Relaxed crystal structures

Na6Sn2S7 (C2/c), relaxed in r2SCAN:
{"group": "C2/c", "cell": {"a": 9.375, "b": 10.744, "c": 15.239, "beta": 105.43}, "sites": [["Na", "4a", 0, 0, 0], ["Na", "4e", 0, 0.0689, 0.25], ["Na", "8f", 0.1008, 0.3565, 0.5742], ["Na", "8f", 0.2235, 0.2286, 0.8632], ["Sn", "8f", 0.1589, 0.4119, 0.3643], ["S", "4e", 0, 0.5467, 0.25], ["S", "8f", 0.0406, 0.2295, 0.3964], ["S", "8f", 0.1215, 0.1341, 0.679], ["S", "8f", 0.2027, 0.4377, 0.9845]]}

Na2HgSnS4 (I-42m), relaxed in r2SCAN:
{"group": "I-42m", "cell": {"a": 5.737, "c": 13.087}, "sites": [["Sn", "2a", 0, 0, 0], ["Hg", "2b", 0, 0, 0.5], ["Na", "4d", 0, 0.5, 0.25], ["S", "8i", 0.2361, 0.2361, 0.1113]]}

Na2MgSnS4 (I-42m), relaxed in r2SCAN:
{"group": "I-42m", "cell": {"a": 5.621, "c": 13.14}, "sites": [["Sn", "2a", 0, 0, 0], ["Mg", "2b", 0, 0, 0.5], ["Na", "4d", 0, 0.5, 0.25], ["S", "8i", 0.2449, 0.2449, 0.108]]}

Na2ThSnS4 (P2/m), relaxed in r2SCAN:
{"group": "P2/m", "cell": {"a": 7.239, "b": 4.147, "c": 6.96, "beta": 109.49}, "sites": [["Th", "1a", 0, 0, 0], ["Sn", "1e", 0.5, 0.5, 0], ["Na", "1f", 0, 0.5, 0.5], ["Na", "1g", 0.5, 0, 0.5], ["S", "2m", 0.7593, 0, 0.2338], ["S", "2n", 0.2348, 0.5, 0.2332]]}

Na2ZnSnS4 (I-42m), relaxed in r2SCAN:
{"group": "I-42m", "cell": {"a": 5.476, "c": 13.219}, "sites": [["Sn", "2a", 0, 0, 0], ["Zn", "2b", 0, 0, 0.5], ["Na", "4d", 0, 0.5, 0.25], ["S", "8i", 0.2541, 0.2541, 0.1057]]}

Na2HgSnS4 (Pc), relaxed in r2SCAN:
{"group": "Pn", "cell": {"a": 8.967, "b": 7.153, "c": 6.81, "beta": 89.82}, "sites": [["Hg", "2a", 0.125, 0.8097, 0], ["Sn", "2a", 0.87, 0.6826, 0.5031], ["Na", "2a", 0.115, 0.1742, 0.4963], ["Na", "2a", 0.8749, 0.3333, 0.9882], ["S", "2a", 0.0983, 0.8106, 0.3784], ["S", "2a", 0.8791, 0.6971, 0.8558], ["S", "2a", 0.1471, 0.1603, 0.8989], ["S", "2a", 0.8605, 0.3617, 0.3952]]}

Na2HgSnS4 (P-1), relaxed in r2SCAN:
{"group": "P-1", "cell": {"a": 7.043, "b": 3.839, "c": 7.031, "alpha": 91.28, "beta": 111.07, "gamma": 84.15}, "sites": [["Sn", "1a", 0, 0, 0], ["Hg", "1e", 0.5, 0.5, 0], ["Na", "1g", 0, 0.5, 0.5], ["Na", "1f", 0.5, 0, 0.5], ["S", "2i", 0.7645, 0.0612, 0.2071], ["S", "2i", 0.2149, 0.4867, 0.235]]}

Na2HgSnS4 (Pmn21), relaxed in r2SCAN:
{"group": "Pmn2_1", "cell": {"a": 8.11, "b": 7.821, "c": 6.858}, "sites": [["Hg", "2a", 0, 0.8599, 0], ["Sn", "2a", 0, 0.1573, 0.5068], ["Na", "4b", 0.2556, 0.337, 1.0047], ["S", "2a", 0, 0.8742, 0.3781], ["S", "2a", 0, 0.1569, 0.8567], ["S", "4b", 0.26, 0.6815, 0.9065]]}
